Relaxed surfaces of ScTi2GeN2 (P63/mmc)

Miller indices refer to the conventional cell with roughly a = 3.1 Å, c = 17.9 Å. A slab's termination, or an adsorbate's site, needn't be the most stable one. Unless it was free, the lattice is the bulk crystal's, which may come from another functional.

A (10-10) slab (8 Ge, 16 N, 8 Sc and 16 Ti atoms), relaxed in r2SCAN:
48
Lattice="3.0699 0 0 0 18.0329 0 0 0 28.1929" pbc="T T F"
Ge 0 4.508 7.594
Ti 1.535 2.527 8.581
Ti 1.535 6.489 8.581
N 0 1.339 9.184
N 0 7.677 9.184
Sc 1.535 0.035 10.114
Sc 1.535 8.982 10.114
Ge 1.535 4.508 10.236
N 0 10.364 10.996
N 0 16.686 10.996
Ti 0 2.446 11.081
Ti 0 6.571 11.081
N 1.535 1.312 11.888
N 1.535 7.704 11.888
Ti 1.535 11.392 11.865
Ti 1.535 15.657 11.865
Ge 0 13.525 12.556
Sc 0 0.031 12.79
Ge 0 4.508 12.793
Sc 0 8.986 12.79
N 1.535 10.384 13.607
N 1.535 16.665 13.607
Ti 1.535 2.497 13.666
Ti 1.535 6.519 13.666
Ti 0 11.514 14.527
Ti 0 15.536 14.527
N 0 1.368 14.586
N 0 7.648 14.586
Sc 1.535 9.047 15.403
Ge 1.535 13.525 15.399
Sc 1.535 18.002 15.403
Ge 1.535 4.508 15.637
Ti 0 2.376 16.328
Ti 0 6.641 16.328
N 0 10.329 16.305
N 0 16.721 16.305
Ti 1.535 11.462 17.112
Ti 1.535 15.587 17.112
N 1.535 1.347 17.197
N 1.535 7.669 17.197
Ge 0 13.525 17.957
Sc 0 9.051 18.079
Sc 0 17.998 18.079
N 1.535 10.356 19.009
N 1.535 16.694 19.009
Ti 0 11.543 19.612
Ti 0 15.506 19.612
Ge 1.535 13.525 20.599

A (10-11) slab (8 Ge, 16 N, 8 Sc and 16 Ti atoms), relaxed in r2SCAN with the first 22 atoms held:
48
Lattice="3.0699 0 0 1.5349 18.2279 0 0 0 28.1914" pbc="T T F"
N 3.07 9.736 11.811
Sc 1.535 17.452 12.053
N 1.535 6.94 12.295
Ge 3.07 3.684 12.71
N 3.07 15.99 12.733
Ti 1.535 10.714 12.851
Ti 1.535 1.536 13.289
Sc 3.07 8.145 13.368
Ti 1.535 14.753 13.446
Ti 1.535 5.575 13.885
N 3.07 0.299 14.003
Ge 3.07 12.605 14.025
N 1.535 9.349 14.441
Sc 3.07 17.065 14.683
N 3.07 6.553 14.925
Ge 1.535 3.297 15.34
N 1.535 15.602 15.363
Ti 3.07 10.327 15.481
Ti 3.07 1.148 15.919
Sc 1.535 7.757 15.998
Ti 3.07 14.365 16.077
Ti 3.07 5.187 16.515
Ge 3.07 4.435 7.599
Ti 1.535 2.313 8.268
N 3.07 1.042 8.689
Ti 1.535 6.272 8.858
Sc 3.07 17.844 9.416
N 3.07 7.354 9.627
N 1.535 16.325 10.107
Ge 1.535 4.049 10.179
Ti 3.07 1.873 10.72
Sc 1.535 8.544 10.746
Ti 3.07 15.212 10.852
N 1.535 0.632 11.348
Ti 3.07 5.968 11.325
Ge 1.534 12.984 11.33
N 3.07 18.205 16.632
Ge 1.535 12.188 16.681
N 3.07 8.927 17.074
Sc 1.535 16.67 17.303
N 1.535 6.112 17.539
Ti 1.535 9.985 18.053
N 3.07 15.238 18.076
Ti 1.535 13.981 18.493
Sc 3.07 7.342 18.581
Ge 3.07 11.92 19.635
N 1.535 8.528 19.748
Ti 3.07 9.555 20.434

A (20-21) slab (16 Ge, 32 N, 16 Sc and 32 Ti atoms), relaxed in r2SCAN with the first 52 atoms held:
96
Lattice="3.0699 0 0 1.5349 36.1637 0 0 0 29.1116" pbc="T T F"
Sc 1.535 26.781 11.759
N 3.07 16.379 11.88
N 1.535 7.322 12.101
Ge 1.535 31.277 12.09
Ti 3.07 20.184 12.161
Ti 1.535 11.127 12.382
Sc 1.535 35.773 12.421
Ti 3.07 24.255 12.461
Ti 1.535 15.198 12.682
N 3.07 28.06 12.741
Ge 3.07 4.105 12.753
N 1.535 19.002 12.962
Sc 3.07 8.601 13.084
N 3.07 34.364 13.206
Ge 3.07 13.097 13.416
N 1.535 25.306 13.427
Ti 1.535 2.004 13.487
Sc 3.07 17.593 13.747
Ti 1.535 29.111 13.707
Ti 1.535 6.076 13.787
Ti 1.535 33.182 14.008
N 1.535 9.88 14.067
Ge 3.07 22.089 14.078
N 3.07 0.823 14.288
Sc 3.07 26.585 14.41
N 1.535 16.184 14.532
Ge 3.07 31.081 14.741
N 3.07 7.127 14.753
Ti 1.535 19.988 14.812
Ti 3.07 10.931 15.033
Ti 1.535 24.06 15.112
Sc 3.07 35.577 15.073
Ti 3.07 15.003 15.333
Ge 1.535 3.91 15.404
N 1.535 27.864 15.393
N 3.07 18.807 15.614
Sc 1.535 8.406 15.736
N 1.535 34.168 15.857
Ti 3.07 1.809 16.138
Ge 1.535 12.902 16.067
N 3.07 25.111 16.078
Ti 3.07 5.88 16.438
Sc 1.535 17.398 16.398
Ti 3.07 28.915 16.359
N 3.07 9.685 16.718
Ge 1.535 21.894 16.73
Ti 3.07 32.987 16.659
N 1.535 0.627 16.939
Sc 1.535 26.39 17.061
N 3.07 15.989 17.183
N 1.535 6.931 17.404
Ge 1.535 30.886 17.393
Ge 3.07 4.484 7.605
Ti 1.535 2.415 8.423
Ti 1.535 6.41 8.726
N 3.07 1.176 8.935
Ge 3.07 22.471 8.883
N 3.07 7.557 9.417
Ti 1.535 20.389 9.705
Sc 3.07 35.968 9.763
Ti 1.535 24.41 9.999
Ge 1.535 4.283 10.204
N 3.07 19.167 10.234
Sc 1.535 8.794 10.447
N 1.535 34.5 10.564
N 3.07 25.538 10.704
Ti 3.07 2.152 10.898
Sc 1.535 17.798 11.107
Ti 3.07 6.283 11.203
N 3.07 10.141 11.434
Ti 3.07 33.448 11.393
Ge 1.535 22.282 11.461
N 1.535 0.959 11.615
Ti 3.07 19.726 17.437
Ti 1.535 10.732 17.615
Ti 3.07 23.925 17.74
Sc 1.535 35.367 17.714
Ti 1.535 14.829 17.92
N 3.07 27.651 18.045
N 1.535 18.651 18.251
Sc 3.07 8.224 18.374
Ge 3.07 12.715 18.63
N 3.07 33.989 18.595
N 1.535 24.893 18.712
Ti 1.535 28.783 18.941
Sc 3.07 17.181 19.041
Ti 1.535 32.774 19.102
N 1.535 9.468 19.413
Sc 3.07 26.19 19.669
N 1.535 15.819 19.881
Ti 3.07 10.602 20.105
Ti 3.07 14.586 20.402
Ge 3.07 30.817 20.387
N 1.535 27.455 20.744
Ge 1.535 12.522 21.234
Ti 3.07 28.524 21.36

A (10-12) slab (10 Ge, 20 N, 10 Sc and 20 Ti atoms), relaxed in r2SCAN:
60
Lattice="3.0699 0 0 0 18.8005 0 0 0 29.8957" pbc="T T F"
Ti 1.535 5.871 7.698
Ge 1.535 3.452 8.205
N 0 6.778 8.527
Ti 0 1.336 9.115
N 1.535 0.039 9.352
Sc 1.535 7.79 9.824
Sc 0 17.32 9.882
Ti 0 5.136 10.051
N 1.535 15.732 10.342
Ti 0 14.505 10.905
N 0 8.85 11.008
Ge 1.535 12.232 11.017
Ge 0 2.813 11.189
N 1.535 6.056 11.154
Ti 1.535 0.58 11.473
N 0 18.063 11.941
Ti 1.535 9.693 12.038
Sc 0 7.08 12.383
Sc 1.535 16.573 12.435
Ti 1.535 4.521 12.592
N 0 15.011 12.853
Ti 1.535 13.691 13.423
Ge 0 11.476 13.532
N 1.535 8.208 13.571
Ge 1.535 2.068 13.706
N 0 5.329 13.761
Ti 0 18.662 13.986
N 1.535 17.343 14.503
Ti 0 9.006 14.733
Sc 1.535 6.393 14.948
Sc 0 15.793 14.948
Ti 0 3.78 15.163
N 1.535 14.243 15.392
Ti 0 12.924 15.91
N 0 7.456 16.135
Ge 1.535 10.717 16.19
N 1.535 4.578 16.325
Ge 0 1.309 16.364
Ti 1.535 17.895 16.473
N 0 16.575 17.043
Ti 1.535 8.265 17.303
Sc 0 5.706 17.513
Sc 1.535 15.013 17.461
Ti 1.535 3.092 17.857
N 0 13.523 17.955
Ti 1.535 12.205 18.423
N 1.535 6.729 18.742
Ge 0 9.972 18.707
Ge 1.535 0.553 18.879
N 0 3.935 18.888
Ti 0 17.08 18.991
N 1.535 15.854 19.553
Ti 0 7.649 19.845
Sc 0 14.266 20.014
Sc 1.535 4.995 20.072
N 1.535 12.747 20.544
Ti 0 11.449 20.781
N 0 6.008 21.368
Ge 1.535 9.333 21.691
Ti 1.535 6.914 22.198
